Relaxed structures from a DFT study of these cases:
- solid Ga(C8H19Sb)(tBu)3 (C8H19Sb has SMILES C[CH2][Sb]([CH2]C)[C](C)(C)C); molecular crystal, 4 formula units per primitive cell
- gaseous Ga(C8H19Sb)(tBu)3 (C8H19Sb has SMILES C[CH2][Sb]([CH2]C)[C](C)(C)C); 4 formula units per primitive cell

They can include metastable forms, forms that only their symmetry keeps from distorting, and reference structures, such as a clean host or a free molecule. Many lattices were held, and may come from another functional.

The crystal (GaC20SbH46), relaxed in rev-vdW-DF2 with the lattice free:
{"group": "P2_1/c", "cell": {"a": 9.041, "b": 23.665, "c": 13.979, "beta": 128.43}, "sites": [["C", "4e", 0.0048, 0.6413, 0.4998], ["C", "4e", 0.0355, 0.5774, 0.083], ["C", "4e", 0.0699, 0.2053, 0.8063], ["C", "4e", 0.0982, 0.6897, 0.4835], ["C", "4e", 0.1585, 0.1026, 0.8296], ["C", "4e", 0.1728, 0.6598, 0.2242], ["C", "4e", 0.2057, 0.5979, 0.2102], ["C", "4e", 0.2139, 0.5633, 0.306], ["C", "4e", 0.2233, 0.1614, 0.8868], ["C", "4e", 0.2621, 0.0022, 0.2204], ["C", "4e", 0.2931, 0.2487, 0.1048], ["C", "4e", 0.3269, 0.6771, 0.0427], ["C", "4e", 0.3513, 0.5053, 0.5857], ["C", "4e", 0.3521, 0.1392, 0.359], ["C", "4e", 0.3643, 0.5808, 0.9894], ["C", "4e", 0.4046, 0.1769, 0.9068], ["C", "4e", 0.4213, 0.0351, 0.6965], ["C", "4e", 0.4264, 0.0084, 0.2159], ["C", "4e", 0.4482, 0.6237, 0.0938], ["C", "4e", 0.4815, 0.2221, 0.6608], ["Ga", "4e", 0.4451, 0.5863, 0.2255], ["H", "4e", 0.0021, 0.1029, 0.0473], ["H", "4e", 0.0161, 0.6017, 0.0085], ["H", "4e", 0.025, 0.6994, 0.3865], ["H", "4e", 0.0292, 0.0885, 0.8145], ["H", "4e", 0.0333, 0.2048, 0.7145], ["H", "4e", 0.0396, 0.6636, 0.2121], ["H", "4e", 0.0472, 0.5324, 0.0683], ["H", "4e", 0.0617, 0.6966, 0.707], ["H", "4e", 0.0843, 0.5704, 0.2973], ["H", "4e", 0.0849, 0.6303, 0.597], ["H", "4e", 0.0965, 0.0822, 0.4278], ["H", "4e", 0.1025, 0.7288, 0.528], ["H", "4e", 0.1166, 0.2484, 0.8427], ["H", "4e", 0.1267, 0.1034, 0.7392], ["H", "4e", 0.1438, 0.0309, 0.156], ["H", "4e", 0.1602, 0.6876, 0.1563], ["H", "4e", 0.1774, 0.2316, 0.5175], ["H", "4e", 0.1795, 0.6689, 0.0047], ["H", "4e", 0.2053, 0.5415, 0.6939], ["H", "4e", 0.2194, 0.5679, 0.9506], ["H", "4e", 0.2231, 0.5176, 0.296], ["H", "4e", 0.23, 0.0217, 0.0174], ["H", "4e", 0.245, 0.6788, 0.5242], ["H", "4e", 0.2537, 0.1032, 0.3173], ["H", "4e", 0.2555, 0.2486, 0.666], ["H", "4e", 0.2691, 0.0706, 0.8856], ["H", "4e", 0.2867, 0.6767, 0.3157], ["H", "4e", 0.2905, 0.1735, 0.2903], ["H", "4e", 0.3004, 0.5497, 0.5626], ["H", "4e", 0.3007, 0.0346, 0.6979], ["H", "4e", 0.3037, 0.0096, 0.312], ["H", "4e", 0.3222, 0.695, 0.9673], ["H", "4e", 0.3353, 0.5751, 0.4001], ["H", "4e", 0.3546, 0.1548, 0.4351], ["H", "4e", 0.3573, 0.5994, 0.9137], ["H", "4e", 0.3654, 0.0288, 0.6012], ["H", "4e", 0.378, 0.1765, 0.8179], ["H", "4e", 0.3832, 0.7104, 0.1127], ["H", "4e", 0.4034, 0.7402, 0.7497], ["H", "4e", 0.4504, 0.5421, 0.0185], ["H", "4e", 0.4567, 0.2194, 0.9465], ["H", "4e", 0.4592, 0.5007, 0.5728], ["H", "4e", 0.4726, 0.1766, 0.6742], ["H", "4e", 0.4764, 0.7255, 0.8978], ["H", "4e", 0.482, 0.0785, 0.7233], ["H", "4e", 0.482, 0.6461, 0.5336], ["Sb", "4e", 0.285, 0.1579, 0.0686]]}

A free molecule (20 C, 1 Ga, 46 H and 1 Sb atoms), relaxed in rev-vdW-DF2:
68
pbc="F F F"
H 0.044 -0.871 3.892
H 1.388 -0.076 3.038
H 1.659 -1.615 3.885
H 0.701 -3.733 3.096
H -0.204 -3.861 1.571
H -0.947 -3.072 2.984
H 2.611 -2.69 1.892
H 1.77 -2.681 0.321
H 2.429 -1.168 0.993
H -2.14 2.14 2.991
H -0.917 2.186 1.706
H -0.64 1.197 3.159
H -3.781 0.111 0.342
H -2.734 1.51 0.002
H -3.876 1.563 1.367
H -3.563 0.134 3.382
H -3.379 -1.345 2.41
H -2.126 -0.893 3.59
H -0.901 -3.569 -2.176
H -0.116 -3.71 -0.586
H 0.398 -2.44 -1.72
H -3.128 -3.514 -1.03
H -2.411 -3.543 0.599
H -3.538 -2.243 0.144
H -2.475 -1.798 -2.716
H -1.249 -0.561 -2.363
H -2.85 -0.471 -1.59
H -0.743 2.347 -3.36
H -1.809 3.57 -2.647
H -1.999 1.861 -2.205
H 2.362 4.034 -0.099
H 2.802 3.97 1.618
H 1.095 3.949 1.142
H 0.714 0.853 -3.863
H 2.212 -0.003 -4.292
H 1.016 -0.786 -3.232
H 4.034 -0.378 -2.601
H 2.87 -1.192 -1.528
H 3.857 0.162 -0.918
H 3.597 1.96 -3.453
H 3.405 2.562 -1.792
H 2.119 2.838 -3.001
H -0.803 3.224 -0.384
H 0.49 3.602 -1.536
H 1.897 1.63 1.809
H 3.157 1.696 0.569
C 0.93 -1.053 3.264
C -0.003 -3.197 2.427
C 1.914 -2.109 1.251
C -1.405 1.519 2.438
C -3.176 0.904 0.81
C -2.825 -0.493 2.839
C -0.479 -2.985 -1.331
C -2.713 -2.874 -0.223
C -2.055 -1.162 -1.908
C -1.256 2.641 -2.432
C 2.095 3.58 0.867
C 1.491 0.178 -3.472
C 3.299 -0.213 -1.791
C 2.863 2.111 -2.638
C 0.601 -1.849 1.997
C -2.115 0.34 1.76
C -1.54 -2.038 -0.761
C -0.278 2.857 -1.28
C 2.149 2.056 0.827
C 2.231 0.77 -2.272
Ga -0.807 -0.931 0.806
Sb 0.783 1.064 -0.586

A free molecule (20 C, 1 Ga, 46 H and 1 Sb atoms), relaxed in rev-vdW-DF2:
68
pbc="F F F"
H -1.911 1.53 1.414
H -0.828 2.918 1.148
H -1.605 2.679 2.732
H -1.014 0.821 4.211
H 0.319 -0.3 3.853
H -1.203 -0.408 2.937
H 0.558 2.733 3.952
H 1.92 1.685 3.489
H 1.431 3.031 2.431
H 2.243 -2.131 -0.754
H 3.428 -2.795 0.397
H 3.64 -1.151 -0.247
H 2.521 -0.672 3.345
H 3.761 -0.205 2.156
H 3.645 -1.893 2.706
H 1.742 -3.351 2.063
H 0.538 -2.171 2.636
H 0.459 -2.792 0.969
H 1.765 3.615 -1.422
H 1.197 3.542 0.262
H 0.218 2.824 -1.036
H 3.938 2.653 -0.648
H 3.375 2.437 1.026
H 4.031 1.052 0.119
H 2.677 1.691 -2.587
H 1.175 0.771 -2.352
H 2.732 0.065 -1.863
H 0.223 -3.33 -3.507
H 1.012 -1.915 -2.779
H -0.415 -1.704 -3.811
H -2.36 -3.485 0.549
H -3.498 -2.976 1.81
H -1.776 -2.577 1.958
H -2.65 2.21 -0.863
H -3.904 2.081 -2.12
H -3.962 1.011 -0.701
H -4.003 0.073 -3.642
H -4.009 -1.063 -2.278
H -2.777 -1.21 -3.56
H -2.162 1.774 -3.918
H -0.898 0.532 -3.77
H -0.885 1.95 -2.693
H -0.43 -3.189 -1.086
H -1.865 -2.878 -2.085
H -3.109 -0.544 1.212
H -3.72 -1.453 -0.186
C -1.127 2.152 1.88
C -0.483 0.294 3.39
C 1.051 2.234 3.091
C 2.885 -1.871 0.105
C 3.047 -0.998 2.433
C 1.146 -2.461 1.766
C 1.251 2.971 -0.679
C 3.408 1.956 0.034
C 2.152 1 -1.895
C 0.034 -2.349 -3.04
C -2.606 -2.666 1.242
C -3.28 1.496 -1.417
C -3.349 -0.494 -2.951
C -1.537 1.219 -3.193
C 0.053 1.309 2.375
C 2.076 -1.341 1.292
C 2.004 1.647 -0.514
C -0.868 -2.493 -1.817
C -2.87 -1.354 0.507
C -2.444 0.485 -2.205
Ga 1.084 0.407 0.84
Sb -1.191 -0.629 -0.71
